Relaxed structures: I41/a CaWO4(001) on I41/a SrMoO4(001)

1 cell of CaWO4(001) on 1 of SrMoO4(001), with [100] along [100]; the film is strained by +3.3% and +3.3% in the plane and −2.6% along its normal. The learned potential PET-MAD placed the film on the substrate, for up to three pairs of terminations. DFT then relaxed up to 6 Å on each side of the interface, with the rest of the substrate held and the rest of the film rigid, and the same atoms of each slab alone.

The interface (7 Ca, 7 Mo, 56 O, 7 Sr and 7 W atoms), relaxed in r2SCAN+rVV10:
84
Lattice="5.3917 0 0 0 5.3917 0 0 0 53.76" pbc="T T F"
O 4.553 1.185 7.33
O 0.833 4.214 7.327
Mo 5.388 0.002 8.317
Sr 2.691 2.696 8.297
O 1.288 0.849 9.238
O 4.1 4.542 9.236
O 4.12 1.903 10.256
O 1.27 3.488 10.257
Sr 2.694 0 11.223
Mo 5.391 2.695 11.214
O 0.76 1.437 12.203
O 4.63 3.954 12.202
O 3.457 1.424 13.224
O 1.934 3.968 13.224
Sr 0 0 14.204
Mo 2.696 2.696 14.204
O 1.424 1.934 15.184
O 3.968 3.457 15.184
O 3.968 0.761 16.197
O 1.424 4.63 16.197
Mo 2.696 0 17.177
Sr 0 2.696 17.177
O 1.934 1.272 18.157
O 3.457 4.12 18.157
O 4.63 1.272 19.17
O 0.761 4.12 19.17
Mo 0 0 20.151
Sr 2.696 2.696 20.151
O 1.272 0.761 21.131
O 4.12 4.63 21.131
O 4.11 1.942 22.146
O 1.281 3.451 22.146
Sr 2.695 0.002 23.135
Mo 5.391 2.698 23.115
O 0.738 1.42 24.096
O 4.651 3.976 24.094
O 3.418 1.434 25.152
O 1.97 3.962 25.152
Sr 5.39 0.003 26.091
Mo 2.694 2.698 26.158
O 1.384 1.954 27.111
O 4.003 3.444 27.111
O 3.935 0.802 28.016
O 1.451 4.597 28.017
W 2.694 0.004 29.016
Ca 5.389 2.7 28.963
O 1.876 1.301 29.956
O 3.513 4.098 29.954
O 4.582 1.263 30.751
O 0.807 4.138 30.752
W 5.39 0.005 31.74
Ca 2.694 2.701 31.728
O 1.276 0.816 32.706
O 4.109 4.587 32.703
O 4.143 1.865 33.49
O 1.242 3.538 33.489
Ca 2.695 0.006 34.477
W 5.39 2.701 34.477
O 0.841 1.458 35.465
O 4.559 3.953 35.459
O 3.537 1.461 36.23
O 1.863 3.951 36.234
Ca 0 0.008 37.218
W 2.694 2.701 37.219
O 1.445 1.866 38.204
O 3.94 3.536 38.206
O 3.938 0.842 38.972
O 1.448 4.561 38.974
W 2.694 0.005 39.961
Ca 5.391 2.702 39.961
O 1.863 1.257 40.943
O 3.537 4.154 40.948
O 4.582 1.281 41.75
O 0.816 4.127 41.751
W 5.39 0.006 42.714
Ca 2.698 2.703 42.758
O 1.262 0.856 43.665
O 4.129 4.545 43.668
O 4.069 1.785 44.546
O 1.327 3.612 44.553
Ca 2.696 0.003 45.371
W 0.003 2.694 45.428
O 0.888 1.525 46.403
O 4.508 3.854 46.409

The strained slab of I41/a CaWO4(001) alone (7 Ca, 28 O and 7 W atoms), relaxed in r2SCAN+rVV10:
42
Lattice="5.3917 0 0 0 5.3917 0 0 0 32" pbc="T T F"
O 3.836 0.885 6.818
O 1.533 4.525 6.819
W 2.686 0.008 7.816
Ca 5.385 2.706 7.862
O 1.767 1.328 8.699
O 3.609 4.079 8.694
O 4.522 1.267 9.548
O 0.858 4.144 9.548
W 5.387 0.01 10.504
Ca 2.691 2.704 10.479
O 1.258 0.825 11.479
O 4.123 4.583 11.475
O 4.142 1.867 12.272
O 1.241 3.54 12.27
Ca 2.694 0.009 13.259
W 5.389 2.703 13.258
O 0.84 1.46 14.246
O 4.557 3.955 14.241
O 3.536 1.463 15.011
O 1.862 3.953 15.015
Ca 5.391 0.01 16
W 2.693 2.703 16.001
O 1.444 1.868 16.985
O 3.939 3.538 16.987
O 3.937 0.844 17.754
O 1.446 4.563 17.755
W 2.693 0.007 18.742
Ca 5.39 2.704 18.742
O 1.861 1.259 19.724
O 3.535 4.156 19.73
O 4.58 1.283 20.531
O 0.814 4.129 20.532
W 5.389 0.008 21.495
Ca 2.697 2.705 21.539
O 1.261 0.858 22.446
O 4.128 4.547 22.45
O 4.068 1.787 23.327
O 1.325 3.614 23.335
Ca 2.694 0.005 24.152
W 0.002 2.696 24.209
O 0.887 1.527 25.184
O 4.507 3.856 25.191
